Relaxed structures from a DFT study of the etch step (*O)3Si(OH) + HF(g) + HF(g) → (*O)3SiF + HF(g) + H2O(g) (HF replacing OH, with a second HF as the proton's relay) on α-cristobalite SiO2(101) with 4.9 single silanols per nm²

They can include metastable forms and reference structures, such as a clean host or a free molecule. Learned potentials proposed many of the starting structures, and made any amorphous part.

A slab (F2H18O64Si32), relaxed in r2SCAN+rVV10 with the first 40 atoms held:
116
Lattice="12.8567 0 0 -2.0524 12.6918 0 0 0 25" pbc="T T F"
H 7.08 2.814 6
H 3.353 5.987 6
H -0.375 9.16 6
H 8.755 12.333 6
H 1.73 0.184 6.474
H 10.859 3.357 6.474
H 7.132 6.53 6.474
H 3.405 9.703 6.474
O 5.86 1.102 7.332
O 2.133 4.275 7.332
O 11.262 7.448 7.332
O 7.535 10.621 7.332
Si 6.589 2.542 7.355
Si 2.862 5.715 7.355
Si -0.866 8.888 7.355
Si 8.264 12.061 7.355
Si 2.254 0.295 7.843
O 9.267 0.518 7.774
Si 11.383 3.467 7.843
O 5.539 3.691 7.774
Si 7.656 6.64 7.843
O 1.812 6.864 7.774
Si 3.929 9.813 7.843
O 10.941 10.037 7.774
O 0 2.816 7.898
O 9.129 5.989 7.898
O 5.402 9.162 7.898
O 1.675 12.335 7.898
Si 5.232 0.017 8.345
O 2.383 1.84 8.29
Si 1.505 3.19 8.345
O 11.512 5.013 8.29
Si 10.634 6.363 8.345
O 7.785 8.186 8.29
Si 6.907 9.536 8.345
O 4.058 11.358 8.29
O 7.806 2.577 8.414
O 4.078 5.75 8.414
O 0.351 8.923 8.414
O 9.481 12.096 8.414
Si 10.775 11.236 8.849
Si 9.107 1.72 8.85
O 10.407 2.676 8.864
Si 5.378 4.893 8.857
O 6.681 5.847 8.862
Si 1.649 8.066 8.857
O 2.954 9.019 8.863
O -0.775 12.188 8.865
O 5.259 0.628 9.84
O 1.527 3.824 9.828
O 10.657 7.004 9.823
O 6.942 10.181 9.82
O 8.923 1.144 10.349
O 10.528 10.654 10.333
O 5.192 4.34 10.365
O 1.455 7.518 10.365
O 0.106 2.133 11.243
O 9.215 5.319 11.227
O 5.495 8.481 11.203
Si 4.594 0.378 11.288
Si 0.871 3.561 11.274
Si 9.991 6.741 11.263
Si 6.275 9.9 11.252
O 1.737 11.667 11.261
O 3.602 1.603 11.627
O -0.159 4.756 11.62
O 8.962 7.936 11.607
O 5.238 11.092 11.596
Si 9.412 1.35 11.879
Si 5.664 4.534 11.905
Si 1.921 7.707 11.908
Si 11.045 10.828 11.856
O -0.347 10.176 12.002
O 10.881 0.738 12.12
O 7.141 3.93 12.136
O 3.405 7.113 12.126
O 9.512 2.91 12.271
O 5.768 6.095 12.314
O 2.017 9.259 12.348
O -1.665 12.388 12.251
O 5.762 0.371 12.418
Si 12.435 1.087 12.373
O 2.035 3.585 12.398
Si 8.69 4.295 12.376
O 11.153 6.759 12.387
Si 4.949 7.483 12.367
O 7.422 9.927 12.388
Si 1.159 10.632 12.373
Si 5.056 12.233 12.722
O 8.357 0.553 12.817
Si 3.357 2.729 12.769
O 4.623 3.733 12.846
Si -0.388 5.892 12.754
O 0.889 6.879 12.838
Si 8.739 9.06 12.754
O 10.012 10.052 12.833
O -0.202 1.756 13.84
O 8.921 4.988 13.832
O 5.165 8.247 13.799
O 1.283 11.422 13.774
H 4.932 10.493 14.144
H 0.695 1.702 14.195
O 3.01 2.019 14.189
H 9.82 4.93 14.184
O -0.756 5.194 14.178
H 6.049 8.161 14.184
O 8.379 8.348 14.171
O 4.885 11.461 14.173
H 8.76 7.481 14.349
H 3.436 1.177 14.388
H -0.319 4.366 14.402
H 1.261 10.973 14.639
H 4.087 11.937 15.336
F 3.53 12.214 16.093
F 1.659 10.597 16.254
H 2.395 11.206 16.305

A slab (F2H18O64Si32), relaxed in r2SCAN+rVV10 with the first 40 atoms held:
116
Lattice="12.8567 0 0 -2.0524 12.6918 0 0 0 25" pbc="T T F"
H 7.08 2.814 6
H 3.353 5.987 6
H -0.375 9.16 6
H 8.755 12.333 6
H 1.73 0.184 6.474
H 10.859 3.357 6.474
H 7.132 6.53 6.474
H 3.405 9.703 6.474
O 5.86 1.102 7.332
O 2.133 4.275 7.332
O 11.262 7.448 7.332
O 7.535 10.621 7.332
Si 6.589 2.542 7.355
Si 2.862 5.715 7.355
Si -0.866 8.888 7.355
Si 8.264 12.061 7.355
Si 2.254 0.295 7.843
O 9.267 0.518 7.774
Si 11.383 3.467 7.843
O 5.539 3.691 7.774
Si 7.656 6.64 7.843
O 1.812 6.864 7.774
Si 3.929 9.813 7.843
O 10.941 10.037 7.774
O 0 2.816 7.898
O 9.129 5.989 7.898
O 5.402 9.162 7.898
O 1.675 12.335 7.898
Si 5.232 0.017 8.345
O 2.383 1.84 8.29
Si 1.505 3.19 8.345
O 11.512 5.013 8.29
Si 10.634 6.363 8.345
O 7.785 8.186 8.29
Si 6.907 9.536 8.345
O 4.058 11.358 8.29
O 7.806 2.577 8.414
O 4.078 5.75 8.414
O 0.351 8.923 8.414
O 9.481 12.096 8.414
Si 9.102 1.719 8.848
O 10.409 2.67 8.865
Si 5.381 4.895 8.851
O 6.682 5.849 8.863
Si 1.651 8.069 8.86
O 2.956 9.019 8.862
Si 10.772 11.236 8.85
O -0.776 12.187 8.867
O 5.276 0.627 9.836
O 10.672 7.003 9.823
O 6.948 10.186 9.817
O 1.535 3.771 9.856
O 8.87 1.148 10.339
O 10.502 10.664 10.335
O 5.202 4.338 10.356
O 1.466 7.543 10.38
O 9.282 5.269 11.213
O 5.505 8.483 11.19
O 1.722 11.641 11.205
Si 4.593 0.343 11.266
O 0.08 2.123 11.313
Si 0.905 3.518 11.32
Si 10.022 6.708 11.263
Si 6.285 9.902 11.252
O 3.6 1.577 11.59
O 8.965 7.876 11.617
O 5.259 11.091 11.612
O -0.082 4.748 11.665
Si 9.376 1.313 11.865
Si 5.699 4.542 11.884
Si 1.937 7.738 11.922
Si 11.024 10.805 11.858
O 10.835 0.644 12.027
O -0.358 10.174 11.956
O 7.174 3.936 12.105
O 3.42 7.141 12.139
O 9.531 2.865 12.284
O 5.788 6.101 12.296
O -1.714 12.356 12.309
O 5.728 0.305 12.416
Si 12.36 1.044 12.37
Si 8.728 4.264 12.367
O 11.186 6.738 12.384
Si 4.972 7.491 12.363
O 2.019 9.29 12.377
O 7.441 9.898 12.38
Si 1.133 10.646 12.353
O 2.061 3.48 12.458
O 8.332 0.544 12.828
Si 3.441 2.687 12.756
O 4.655 3.742 12.82
Si -0.347 5.898 12.775
Si 8.739 9.01 12.752
O 10.02 9.993 12.834
Si 5.039 12.211 12.762
O 0.913 6.905 12.856
O 1.108 11.457 13.749
O 12.524 1.757 13.828
O 8.95 4.977 13.816
O 5.211 8.243 13.795
H 5.018 10.455 14.142
H 3.074 1.038 14.213
O 3.45 1.931 14.207
H 9.846 4.922 14.177
O -0.713 5.215 14.207
H 6.101 8.157 14.167
O 8.37 8.299 14.17
O 4.874 11.413 14.19
H 8.708 7.409 14.321
H -0.227 4.424 14.458
H 1.743 11.317 14.481
H 12.334 1.233 14.609
H 5.097 1.678 14.796
F 5.989 1.477 15.019
H 3.678 11.59 15.206
F 2.855 11.466 15.691

A slab (F2H18O64Si32), relaxed in r2SCAN+rVV10 with the first 40 atoms held:
116
Lattice="12.8567 0 0 -2.0524 12.6918 0 0 0 25" pbc="T T F"
H 7.08 2.814 6
H 3.353 5.987 6
H -0.375 9.16 6
H 8.755 12.333 6
H 1.73 0.184 6.474
H 10.859 3.357 6.474
H 7.132 6.53 6.474
H 3.405 9.703 6.474
O 5.86 1.102 7.332
O 2.133 4.275 7.332
O 11.262 7.448 7.332
O 7.535 10.621 7.332
Si 6.589 2.542 7.355
Si 2.862 5.715 7.355
Si -0.866 8.888 7.355
Si 8.264 12.061 7.355
Si 2.254 0.295 7.843
O 9.267 0.518 7.774
Si 11.383 3.467 7.843
O 5.539 3.691 7.774
Si 7.656 6.64 7.843
O 1.812 6.864 7.774
Si 3.929 9.813 7.843
O 10.941 10.037 7.774
O 0 2.816 7.898
O 9.129 5.989 7.898
O 5.402 9.162 7.898
O 1.675 12.335 7.898
Si 5.232 0.017 8.345
O 2.383 1.84 8.29
Si 1.505 3.19 8.345
O 11.512 5.013 8.29
Si 10.634 6.363 8.345
O 7.785 8.186 8.29
Si 6.907 9.536 8.345
O 4.058 11.358 8.29
O 7.806 2.577 8.414
O 4.078 5.75 8.414
O 0.351 8.923 8.414
O 9.481 12.096 8.414
Si 9.109 1.72 8.85
Si 10.773 11.235 8.85
O 10.408 2.677 8.864
Si 5.379 4.894 8.856
O 6.681 5.848 8.862
Si 1.649 8.065 8.855
O 2.952 9.021 8.863
O -0.774 12.185 8.866
O 1.525 3.84 9.817
O 10.663 7.011 9.82
O 6.959 10.187 9.814
O 5.228 0.603 9.86
O 10.51 10.653 10.329
O 8.935 1.147 10.352
O 5.201 4.345 10.368
O 1.463 7.493 10.354
O 0.145 2.128 11.243
O 9.231 5.324 11.223
O 5.488 8.499 11.182
Si 6.283 9.907 11.24
Si 4.602 0.395 11.336
Si 0.878 3.573 11.265
Si 10.002 6.749 11.261
O 1.737 11.695 11.396
O -0.171 4.752 11.612
O 8.967 7.938 11.606
O 5.253 11.11 11.567
O 3.643 1.637 11.701
Si 11.048 10.816 11.847
Si 9.445 1.359 11.876
Si 5.689 4.559 11.901
Si 1.934 7.693 11.893
O -0.354 10.137 11.949
O 10.914 0.749 12.116
O 7.159 3.941 12.136
O 3.42 7.101 12.118
O -1.643 12.374 12.238
O 9.532 2.918 12.27
O 5.807 6.125 12.292
Si 4.959 7.496 12.35
O 2.034 9.25 12.301
O 5.797 0.371 12.446
Si 12.472 1.081 12.372
O 2.054 3.636 12.368
Si 8.71 4.302 12.375
O 11.164 6.769 12.385
O 7.421 9.928 12.383
Si 1.126 10.587 12.419
Si -0.383 5.892 12.747
Si 5.101 12.235 12.707
O 8.396 0.556 12.818
Si 3.368 2.801 12.803
O 0.904 6.867 12.828
Si 8.739 9.062 12.752
O 10.011 10.054 12.832
O 4.647 3.79 12.865
O -0.158 1.745 13.838
O 8.942 4.997 13.831
O 5.176 8.269 13.779
O 1.024 11.11 13.93
H 4.945 10.461 14.114
H 0.744 1.71 14.189
O 2.96 2.197 14.244
H 9.845 4.95 14.175
O -0.754 5.196 14.172
H 6.066 8.192 14.153
O 8.366 8.349 14.166
O 4.988 11.431 14.15
H 8.745 7.481 14.345
H -0.314 4.371 14.4
H 1.619 11.712 14.393
H 3.557 1.622 14.746
H 4.799 12.053 15.446
F 4.313 0.266 15.558
H 5.21 0.15 15.918
F 4.528 12.544 16.26

A slab (FH15O63Si32), relaxed in r2SCAN+rVV10 with the first 40 atoms held:
111
Lattice="12.8567 0 0 -2.0524 12.6918 0 0 0 25" pbc="T T F"
H 7.08 2.814 6
H 3.353 5.987 6
H -0.375 9.16 6
H 8.755 12.333 6
H 1.73 0.184 6.474
H 10.859 3.357 6.474
H 7.132 6.53 6.474
H 3.405 9.703 6.474
O 5.86 1.102 7.332
O 2.133 4.275 7.332
O 11.262 7.448 7.332
O 7.535 10.621 7.332
Si 6.589 2.542 7.355
Si 2.862 5.715 7.355
Si -0.866 8.888 7.355
Si 8.264 12.061 7.355
Si 2.254 0.295 7.843
O 9.267 0.518 7.774
Si 11.383 3.467 7.843
O 5.539 3.691 7.774
Si 7.656 6.64 7.843
O 1.812 6.864 7.774
Si 3.929 9.813 7.843
O 10.941 10.037 7.774
O 0 2.816 7.898
O 9.129 5.989 7.898
O 5.402 9.162 7.898
O 1.675 12.335 7.898
Si 5.232 0.017 8.345
O 2.383 1.84 8.29
Si 1.505 3.19 8.345
O 11.512 5.013 8.29
Si 10.634 6.363 8.345
O 7.785 8.186 8.29
Si 6.907 9.536 8.345
O 4.058 11.358 8.29
O 7.806 2.577 8.414
O 4.078 5.75 8.414
O 0.351 8.923 8.414
O 9.481 12.096 8.414
Si 9.108 1.721 8.849
Si 10.778 11.238 8.846
O 10.408 2.677 8.863
Si 5.376 4.891 8.854
O 6.679 5.847 8.864
Si 1.647 8.065 8.852
O 2.953 9.019 8.866
O -0.772 12.189 8.865
O 5.265 0.627 9.84
O 1.548 3.843 9.817
O 10.649 7.007 9.823
O 6.923 10.154 9.837
O 8.943 1.138 10.347
O 5.181 4.311 10.349
O 10.554 10.662 10.334
O 1.427 7.505 10.351
O 0.156 2.124 11.207
Si 4.637 0.379 11.301
Si 0.898 3.562 11.26
O 9.217 5.348 11.256
Si 10.007 6.761 11.281
O 5.483 8.511 11.307
Si 6.307 9.905 11.304
O 1.824 11.642 11.313
O 3.607 1.571 11.644
O -0.149 4.734 11.615
O 9.001 7.967 11.645
O 5.297 11.12 11.667
Si 11.098 10.845 11.845
Si 9.469 1.371 11.862
Si 5.69 4.495 11.877
Si 1.94 7.644 11.879
O 3.417 7.019 12.023
O -0.296 10.174 11.978
O 10.935 0.742 12.094
O 7.163 3.87 12.067
O 9.577 2.934 12.227
O -1.591 12.404 12.237
Si 12.487 1.093 12.348
O 5.799 6.055 12.278
O 2.061 9.196 12.342
O 5.813 0.413 12.417
O 2.065 3.587 12.38
Si 8.694 4.283 12.366
O 11.193 6.755 12.379
Si 4.943 7.415 12.378
O 7.472 9.916 12.417
Si 1.217 10.574 12.364
Si 5.116 12.299 12.75
O 8.425 0.6 12.83
Si 3.375 2.723 12.761
O 4.658 3.699 12.838
Si -0.372 5.865 12.756
O 0.919 6.84 12.838
Si 8.815 9.091 12.806
O 10.075 10.101 12.841
O -0.153 1.782 13.809
O 1.338 11.306 13.817
O 8.811 4.915 13.852
O 5.153 7.962 13.892
H 4.88 8.856 14.116
H 0.752 1.755 14.153
O 3.005 2.033 14.19
H 9.695 5.076 14.203
O -0.72 5.159 14.177
F 4.943 11.631 14.172
H -0.417 4.255 14.312
O 8.711 8.448 14.281
H 3.462 1.216 14.415
H 8.011 7.812 14.449
H 1.141 10.786 14.599
